Relaxed crystal structures

LiRh2B2 (Fddd), relaxed in PBE:
{"group": "Fddd", "origin": 1, "cell": {"a": 6.165, "b": 8.815, "c": 10.045}, "sites": [["Li", "8a", 0, 0, 0], ["Rh", "16g", 0, 0, 0.3655], ["B", "16f", 0, 0.3144, 0]]}

LuRh2B2 (Fddd), relaxed in PBE:
{"group": "Fddd", "origin": 1, "cell": {"a": 6.224, "b": 9.033, "c": 10.056}, "sites": [["Lu", "8a", 0, 0, 0], ["Rh", "16g", 0, 0, 0.3663], ["B", "16f", 0, 0.3116, 0]]}

Na3Rh8B8 (C222), no spin, relaxed in r2SCAN:
{"group": "C222", "cell": {"a": 9.055, "b": 10.114, "c": 6.051}, "sites": [["Na", "2c", 0.5, 0, 0.5], ["Na", "4k", 0.25, 0.25, 0.2488], ["Rh", "4g", 0, 0.3662, 0], ["Rh", "4h", 0, 0.1341, 0.5], ["Rh", "8l", 0.2524, 0.6155, 0.2457], ["B", "4e", 0.3234, 0, 0], ["B", "4f", 0.1779, 0, 0.5], ["B", "8l", 0.5729, 0.2477, 0.2532]]}

Sc2Rh5B2 (Pbam), relaxed in r2SCAN:
{"group": "Pbam", "cell": {"a": 5.595, "b": 11.307, "c": 3.963}, "sites": [["Sc", "4g", 0.2279, 0.3832, 0], ["B", "4h", 0.3154, 0.0992, 0.5], ["Rh", "4g", 0.2315, 0.1309, 0], ["Rh", "4h", 0.4909, 0.2534, 0.5], ["Rh", "2b", 0, 0, 0.5]]}

Lu2Rh5B2 (Pbam), relaxed in PBE:
{"group": "Pbam", "cell": {"a": 5.767, "b": 11.661, "c": 4.043}, "sites": [["Lu", "4g", 0.2177, 0.3852, 0], ["B", "4h", 0.2913, 0.1085, 0.5], ["Rh", "4g", 0.221, 0.1331, 0], ["Rh", "4h", 0.4789, 0.2547, 0.5], ["Rh", "2b", 0, 0, 0.5]]}

Ca2Rh5B2 (Pbam), relaxed in PBE:
{"group": "Pbam", "cell": {"a": 5.877, "b": 11.983, "c": 4.038}, "sites": [["Ca", "4g", 0.1914, 0.3933, 0], ["B", "4h", 0.2635, 0.1176, 0.5], ["Rh", "4g", 0.1914, 0.1418, 0], ["Rh", "4h", 0.4505, 0.2574, 0.5], ["Rh", "2b", 0, 0, 0.5]]}

Y2Rh5B2 (Pbam), relaxed in r2SCAN:
{"group": "Pbam", "cell": {"a": 5.795, "b": 11.728, "c": 4.04}, "sites": [["Y", "4g", 0.2148, 0.3853, 0], ["B", "4h", 0.2848, 0.111, 0.5], ["Rh", "4g", 0.2167, 0.1339, 0], ["Rh", "4h", 0.4737, 0.2555, 0.5], ["Rh", "2b", 0, 0, 0.5]]}

Y2Rh5B2 (R-3m), no spin, relaxed in r2SCAN:
{"group": "R-3m", "cell": {"a": 5.404, "c": 31.436}, "sites": [["Y", "6c", 0, 0, 0.0501], ["Y", "6c", 0, 0, 0.1521], ["Rh", "3b", 0, 0, 0.5], ["Rh", "9e", 0.5, 0, 0], ["Rh", "18h", 0.4977, 0.5023, 0.0952], ["B", "6c", 0, 0, 0.2834], ["B", "6c", 0, 0, 0.3824]]}
